Relaxed structures: SrPdAg4

In SrPdAg4, every Ag atom was replaced by Cu, Cd or Au. Each began in the structure of SrPdAg4, and the atoms and the lattice relaxed within its symmetry.

SrPdAg4 (P-6m2), relaxed in optB86b-vdW (VASP):
{"group": "P-6m2", "cell": {"a": 5.59, "c": 4.577}, "sites": [["Ag", "1e", "2/3", "1/3", 0], ["Ag", "3k", 0.0017, 0.5009, 0.5], ["Pd", "1c", "1/3", "2/3", 0], ["Sr", "1a", 0, 0, 0]]}

SrPdAg4 (P-6m2), relaxed in SCAN+rVV10 (VASP):
{"group": "P-6m2", "cell": {"a": 5.568, "c": 4.541}, "sites": [["Ag", "1e", "2/3", "1/3", 0], ["Ag", "3k", 0.0019, 0.5009, 0.5], ["Pd", "1c", "1/3", "2/3", 0], ["Sr", "1a", 0, 0, 0]]}

SrPdAg4 (P-6m2), relaxed in r2SCAN+SOC (our DFT code):
{"group": "P-6m2", "cell": {"a": 5.611, "c": 4.577}, "sites": [["Ag", "1e", "2/3", "1/3", 0], ["Ag", "3k", 0.0019, 0.5009, 0.5], ["Pd", "1c", "1/3", "2/3", 0], ["Sr", "1a", 0, 0, 0]]}

SrPdAg4 (P-6m2), relaxed in HISS+SOC (our DFT code):
{"group": "P-6m2", "cell": {"a": 5.657, "c": 4.636}, "sites": [["Ag", "1e", "2/3", "1/3", 0], ["Ag", "3k", 0.0019, 0.501, 0.5], ["Pd", "1c", "1/3", "2/3", 0], ["Sr", "1a", 0, 0, 0]]}

SrPdAg4 (P-6m2), relaxed in vdW-DF-cx (SIESTA):
{"group": "P-6m2", "cell": {"a": 5.581, "c": 4.564}, "sites": [["Ag", "1e", "2/3", "1/3", 0], ["Ag", "3k", 0.0021, 0.501, 0.5], ["Pd", "1c", "1/3", "2/3", 0], ["Sr", "1a", 0, 0, 0]]}

SrPdCu4 (P-6m2), relaxed in optB86b-vdW (VASP):
{"group": "P-6m2", "cell": {"a": 5.23, "c": 4.13}, "sites": [["Cu", "1e", "2/3", "1/3", 0], ["Cu", "3k", 0.5043, 0.0085, 0.5], ["Pd", "1c", "1/3", "2/3", 0], ["Sr", "1a", 0, 0, 0]]}

SrPdCu4 (P-6m2), relaxed in SCAN+rVV10 (VASP):
{"group": "P-6m2", "cell": {"a": 5.195, "c": 4.072}, "sites": [["Cu", "1e", "2/3", "1/3", 0], ["Cu", "3k", 0.5046, 0.0092, 0.5], ["Pd", "1c", "1/3", "2/3", 0], ["Sr", "1a", 0, 0, 0]]}

SrPdCu4 (P-6m2), relaxed in r2SCAN+SOC (our DFT code):
{"group": "P-6m2", "cell": {"a": 5.227, "c": 4.107}, "sites": [["Cu", "1e", "2/3", "1/3", 0], ["Cu", "3k", 0.5048, 0.0096, 0.5], ["Pd", "1c", "1/3", "2/3", 0], ["Sr", "1a", 0, 0, 0]]}

SrPdCu4 (P-6m2), relaxed in HSE06 (our DFT code):
{"group": "P-6m2", "cell": {"a": 5.282, "c": 4.183}, "sites": [["Cu", "1e", "2/3", "1/3", 0], ["Cu", "3k", 0.5037, 0.0075, 0.5], ["Pd", "1c", "1/3", "2/3", 0], ["Sr", "1a", 0, 0, 0]]}

SrPdCu4 (P-6m2), relaxed in HISS+SOC (our DFT code):
{"group": "P-6m2", "cell": {"a": 5.276, "c": 4.195}, "sites": [["Cu", "1e", "2/3", "1/3", 0], ["Cu", "3k", 0.5037, 0.0074, 0.5], ["Pd", "1c", "1/3", "2/3", 0], ["Sr", "1a", 0, 0, 0]]}

SrPdCu4 (P-6m2), relaxed in vdW-DF-cx (SIESTA):
{"group": "P-6m2", "cell": {"a": 5.206, "c": 4.103}, "sites": [["Cu", "1e", "2/3", "1/3", 0], ["Cu", "3k", 0.5042, 0.0085, 0.5], ["Pd", "1c", "1/3", "2/3", 0], ["Sr", "1a", 0, 0, 0]]}

SrPdCd4 (P-6m2), relaxed in PBEsol (our DFT code):
{"group": "P-6m2", "cell": {"a": 5.822, "c": 4.637}, "sites": [["Cd", "1e", "2/3", "1/3", 0], ["Cd", "3k", 0.0079, 0.504, 0.5], ["Pd", "1c", "1/3", "2/3", 0], ["Sr", "1a", 0, 0, 0]]}

SrPdCd4 (P-6m2), relaxed in optB86b-vdW (VASP):
{"group": "P-6m2", "cell": {"a": 5.87, "c": 4.703}, "sites": [["Cd", "1e", "2/3", "1/3", 0], ["Cd", "3k", 0.0078, 0.5039, 0.5], ["Pd", "1c", "1/3", "2/3", 0], ["Sr", "1a", 0, 0, 0]]}

SrPdCd4 (P-6m2), relaxed in SCAN+rVV10 (VASP):
{"group": "P-6m2", "cell": {"a": 5.843, "c": 4.64}, "sites": [["Cd", "1e", "2/3", "1/3", 0], ["Cd", "3k", 0.0081, 0.504, 0.5], ["Pd", "1c", "1/3", "2/3", 0], ["Sr", "1a", 0, 0, 0]]}

SrPdCd4 (P-6m2), relaxed in r2SCAN+SOC (our DFT code):
{"group": "P-6m2", "cell": {"a": 5.894, "c": 4.668}, "sites": [["Cd", "1e", "2/3", "1/3", 0], ["Cd", "3k", 0.0086, 0.5043, 0.5], ["Pd", "1c", "1/3", "2/3", 0], ["Sr", "1a", 0, 0, 0]]}

SrPdCd4 (P-6m2), relaxed in HSE06 (our DFT code):
{"group": "P-6m2", "cell": {"a": 5.936, "c": 4.716}, "sites": [["Cd", "1e", "2/3", "1/3", 0], ["Cd", "3k", 0.0088, 0.5044, 0.5], ["Pd", "1c", "1/3", "2/3", 0], ["Sr", "1a", 0, 0, 0]]}

SrPdCd4 (P-6m2), relaxed in HISS+SOC (our DFT code):
{"group": "P-6m2", "cell": {"a": 5.913, "c": 4.712}, "sites": [["Cd", "1e", "2/3", "1/3", 0], ["Cd", "3k", 0.0083, 0.5042, 0.5], ["Pd", "1c", "1/3", "2/3", 0], ["Sr", "1a", 0, 0, 0]]}

SrPdCd4 (P-6m2), relaxed in vdW-DF-cx (SIESTA):
{"group": "P-6m2", "cell": {"a": 5.827, "c": 4.678}, "sites": [["Cd", "1e", "2/3", "1/3", 0], ["Cd", "3k", 0.0073, 0.5036, 0.5], ["Pd", "1c", "1/3", "2/3", 0], ["Sr", "1a", 0, 0, 0]]}

SrPdAu4 (P-6m2), relaxed in optB86b-vdW (VASP):
{"group": "P-6m2", "cell": {"a": 5.599, "c": 4.561}, "sites": [["Au", "1e", "2/3", "1/3", 0], ["Au", "3k", 0.0025, 0.5013, 0.5], ["Pd", "1c", "1/3", "2/3", 0], ["Sr", "1a", 0, 0, 0]]}

SrPdAu4 (P-6m2), relaxed in SCAN+rVV10 (VASP):
{"group": "P-6m2", "cell": {"a": 5.547, "c": 4.498}, "sites": [["Au", "1e", "2/3", "1/3", 0], ["Au", "3k", 0.0025, 0.5012, 0.5], ["Pd", "1c", "1/3", "2/3", 0], ["Sr", "1a", 0, 0, 0]]}

SrPdAu4 (P-6m2), relaxed in r2SCAN+SOC (our DFT code):
{"group": "P-6m2", "cell": {"a": 5.595, "c": 4.54}, "sites": [["Au", "1e", "2/3", "1/3", 0], ["Au", "3k", 0.0024, 0.5012, 0.5], ["Pd", "1c", "1/3", "2/3", 0], ["Sr", "1a", 0, 0, 0]]}

SrPdAu4 (P-6m2), relaxed in HSE06 (our DFT code):
{"group": "P-6m2", "cell": {"a": 5.604, "c": 4.603}, "sites": [["Au", "1e", "2/3", "1/3", 0], ["Au", "3k", 0.0022, 0.5011, 0.5], ["Pd", "1c", "1/3", "2/3", 0], ["Sr", "1a", 0, 0, 0]]}

SrPdAu4 (P-6m2), relaxed in HISS+SOC (our DFT code):
{"group": "P-6m2", "cell": {"a": 5.578, "c": 4.588}, "sites": [["Au", "1e", "2/3", "1/3", 0], ["Au", "3k", 0.0018, 0.5009, 0.5], ["Pd", "1c", "1/3", "2/3", 0], ["Sr", "1a", 0, 0, 0]]}

SrPdAu4 (P-6m2), relaxed in vdW-DF-cx (SIESTA):
{"group": "P-6m2", "cell": {"a": 5.606, "c": 4.563}, "sites": [["Au", "1e", "2/3", "1/3", 0], ["Au", "3k", 0.0029, 0.5014, 0.5], ["Pd", "1c", "1/3", "2/3", 0], ["Sr", "1a", 0, 0, 0]]}

SrPdCd4 (P-6m2), held on the lattice of SrPdAg4, relaxed in r2SCAN (our DFT code):
{"group": "P-6m2", "cell": {"a": 5.612, "c": 4.58}, "sites": [["Cd", "1e", "2/3", "1/3", 0], ["Cd", "3k", 0.0056, 0.5028, 0.5], ["Pd", "1c", "1/3", "2/3", 0], ["Sr", "1a", 0, 0, 0]]}

SrPdCd4 (P-6m2), held on the lattice of SrPdAg4, relaxed in PBEsol (our DFT code):
{"group": "P-6m2", "cell": {"a": 5.551, "c": 4.529}, "sites": [["Cd", "1e", "2/3", "1/3", 0], ["Cd", "3k", 0.0051, 0.5026, 0.5], ["Pd", "1c", "1/3", "2/3", 0], ["Sr", "1a", 0, 0, 0]]}

SrPdCd4 (P-6m2), held on the lattice of SrPdAg4, relaxed in optB86b-vdW (VASP):
{"group": "P-6m2", "cell": {"a": 5.59, "c": 4.577}, "sites": [["Cd", "1e", "2/3", "1/3", 0], ["Cd", "3k", 0.0051, 0.5025, 0.5], ["Pd", "1c", "1/3", "2/3", 0], ["Sr", "1a", 0, 0, 0]]}

SrPdCd4 (P-6m2), held on the lattice of SrPdAg4, relaxed in SCAN+rVV10 (VASP):
{"group": "P-6m2", "cell": {"a": 5.568, "c": 4.541}, "sites": [["Cd", "1e", "2/3", "1/3", 0], ["Cd", "3k", 0.0053, 0.5027, 0.5], ["Pd", "1c", "1/3", "2/3", 0], ["Sr", "1a", 0, 0, 0]]}

SrPdCd4 (P-6m2), held on the lattice of SrPdAg4, relaxed in r2SCAN+SOC (our DFT code):
{"group": "P-6m2", "cell": {"a": 5.611, "c": 4.577}, "sites": [["Cd", "1e", "2/3", "1/3", 0], ["Cd", "3k", 0.0056, 0.5028, 0.5], ["Pd", "1c", "1/3", "2/3", 0], ["Sr", "1a", 0, 0, 0]]}

SrPdCd4 (P-6m2), held on the lattice of SrPdAg4, relaxed in HSE06 (our DFT code):
{"group": "P-6m2", "cell": {"a": 5.659, "c": 4.626}, "sites": [["Cd", "1e", "2/3", "1/3", 0], ["Cd", "3k", 0.006, 0.503, 0.5], ["Pd", "1c", "1/3", "2/3", 0], ["Sr", "1a", 0, 0, 0]]}

SrPdCd4 (P-6m2), held on the lattice of SrPdAg4, relaxed in HISS+SOC (our DFT code):
{"group": "P-6m2", "cell": {"a": 5.657, "c": 4.636}, "sites": [["Cd", "1e", "2/3", "1/3", 0], ["Cd", "3k", 0.0059, 0.5029, 0.5], ["Pd", "1c", "1/3", "2/3", 0], ["Sr", "1a", 0, 0, 0]]}

SrPdCd4 (P-6m2), held on the lattice of SrPdAg4, relaxed in vdW-DF-cx (SIESTA):
{"group": "P-6m2", "cell": {"a": 5.581, "c": 4.564}, "sites": [["Cd", "1e", "2/3", "1/3", 0], ["Cd", "3k", 0.0052, 0.5026, 0.5], ["Pd", "1c", "1/3", "2/3", 0], ["Sr", "1a", 0, 0, 0]]}
